Relaxed structures from a DFT study of the reaction Si2H6(g) → SiH3* + SiH3* (dissociative adsorption; the two halves go to facing atoms of two dimer rows) at whichever two nearby dimer atoms give the lowest path (bare Si and bare Si) on clean Si(001)-2×1, strained by −3.0% in its plane

They can include metastable forms and reference structures, such as a clean host or a free molecule. Learned potentials proposed many of the starting structures, and made any amorphous part.

A slab (H38Si114), relaxed in r2SCAN+rVV10 with the first 64 atoms held:
152
Lattice="14.9135 0 0 0 14.9135 0 0 0 27.5" pbc="T T F"
H 1.864 0.753 6
H 5.593 0.753 6
H 9.321 0.753 6
H 13.049 0.753 6
H 1.864 2.975 6
H 5.593 2.975 6
H 9.321 2.975 6
H 13.049 2.975 6
H 1.864 4.482 6
H 5.593 4.482 6
H 9.321 4.482 6
H 13.049 4.482 6
H 1.864 6.704 6
H 5.593 6.704 6
H 9.321 6.704 6
H 13.049 6.704 6
H 1.864 8.21 6
H 5.593 8.21 6
H 9.321 8.21 6
H 13.049 8.21 6
H 1.864 10.432 6
H 5.593 10.432 6
H 9.321 10.432 6
H 13.049 10.432 6
H 1.864 11.938 6
H 5.593 11.938 6
H 9.321 11.938 6
H 13.049 11.938 6
H 1.864 14.16 6
H 5.593 14.16 6
H 9.321 14.16 6
H 13.049 14.16 6
Si 1.864 1.864 6.993
Si 5.593 1.864 6.993
Si 9.321 1.864 6.993
Si 13.049 1.864 6.993
Si 1.864 5.593 6.993
Si 5.593 5.593 6.993
Si 9.321 5.593 6.993
Si 13.049 5.593 6.993
Si 1.864 9.321 6.993
Si 5.593 9.321 6.993
Si 9.321 9.321 6.993
Si 13.049 9.321 6.993
Si 1.864 13.049 6.993
Si 5.593 13.049 6.993
Si 9.321 13.049 6.993
Si 13.049 13.049 6.993
Si 0 1.864 8.38
Si 3.728 1.864 8.38
Si 7.457 1.864 8.38
Si 11.185 1.864 8.38
Si 0 5.593 8.38
Si 3.728 5.593 8.38
Si 7.457 5.593 8.38
Si 11.185 5.593 8.38
Si 0 9.321 8.38
Si 3.728 9.321 8.38
Si 7.457 9.321 8.38
Si 11.185 9.321 8.38
Si 0 13.049 8.38
Si 3.728 13.049 8.38
Si 7.457 13.049 8.38
Si 11.185 13.049 8.38
Si 3.75 0 9.769
Si 7.397 0 9.774
Si 11.198 0.003 9.769
Si 14.849 0.001 9.771
Si 3.779 3.725 9.761
Si 7.431 3.728 9.761
Si 11.243 3.727 9.768
Si 14.894 3.727 9.76
Si 3.748 7.458 9.762
Si 7.4 7.46 9.769
Si 11.208 7.459 9.762
Si 14.853 7.459 9.768
Si 3.793 11.187 9.766
Si 7.451 11.178 9.781
Si 11.245 11.181 9.774
Si 14.902 11.188 9.764
Si 1.881 3.727 11.061
Si 9.336 3.71 11.059
Si 1.844 7.458 11.061
Si 9.307 7.475 11.063
Si 1.893 11.19 11.065
Si 9.359 11.165 11.099
Si 1.84 14.911 11.063
Si 9.297 14.899 11.077
Si 13.015 0.004 11.246
Si 5.608 3.712 11.228
Si 13.081 3.721 11.235
Si 5.565 7.467 11.24
Si 13.021 7.469 11.242
Si 5.618 11.197 11.243
Si 13.086 11.204 11.237
Si 5.565 14.904 11.253
Si 1.858 1.864 12.424
Si 9.312 1.86 12.442
Si 1.859 5.593 12.421
Si 9.33 5.595 12.387
Si 1.866 9.322 12.423
Si 9.305 13.04 12.437
Si 1.865 13.051 12.435
Si 9.321 9.289 12.488
Si 5.549 5.581 12.634
Si 13.069 5.589 12.647
Si 5.586 1.862 12.676
Si 13.041 1.869 12.68
Si 5.576 9.332 12.669
Si 13.058 9.343 12.663
Si 5.611 13.048 12.697
Si 13.034 13.06 12.68
Si 11.112 5.472 13.921
Si 7.516 5.605 13.883
Si 0.083 1.746 13.977
Si 7.524 1.719 13.999
Si 3.634 1.982 13.974
Si 11.091 1.997 13.989
Si 3.629 5.472 13.976
Si 0.088 5.711 13.973
Si 0.09 9.207 13.966
Si 3.635 9.449 13.982
Si 7.523 9.373 13.965
Si 11.148 9.544 14.012
Si 3.648 12.932 13.982
Si 11.079 12.953 13.977
Si 7.577 13.089 13.98
Si 0.077 13.174 13.975
Si 10.169 0.016 14.72
Si 0.99 3.727 14.718
Si 8.465 3.68 14.722
Si 2.735 7.463 14.714
Si 10.397 7.509 14.678
Si 0.98 11.193 14.716
Si 2.736 14.911 14.721
Si 8.085 7.46 15.176
Si 8.157 11.213 15.248
Si 0.532 0.002 15.514
Si 3.193 3.727 15.516
Si 10.666 3.763 15.511
Si 0.53 7.461 15.506
Si 3.178 11.191 15.516
Si 10.588 11.246 15.534
Si 7.97 14.872 15.49
H 6.112 9.997 17.349
Si 6.962 11.218 17.274
H 6.071 12.405 17.344
Si 7.586 7.161 17.44
H 6.114 7.099 17.631
H 8.186 5.863 17.846
H 8.159 8.252 18.265
H 7.873 11.227 18.447
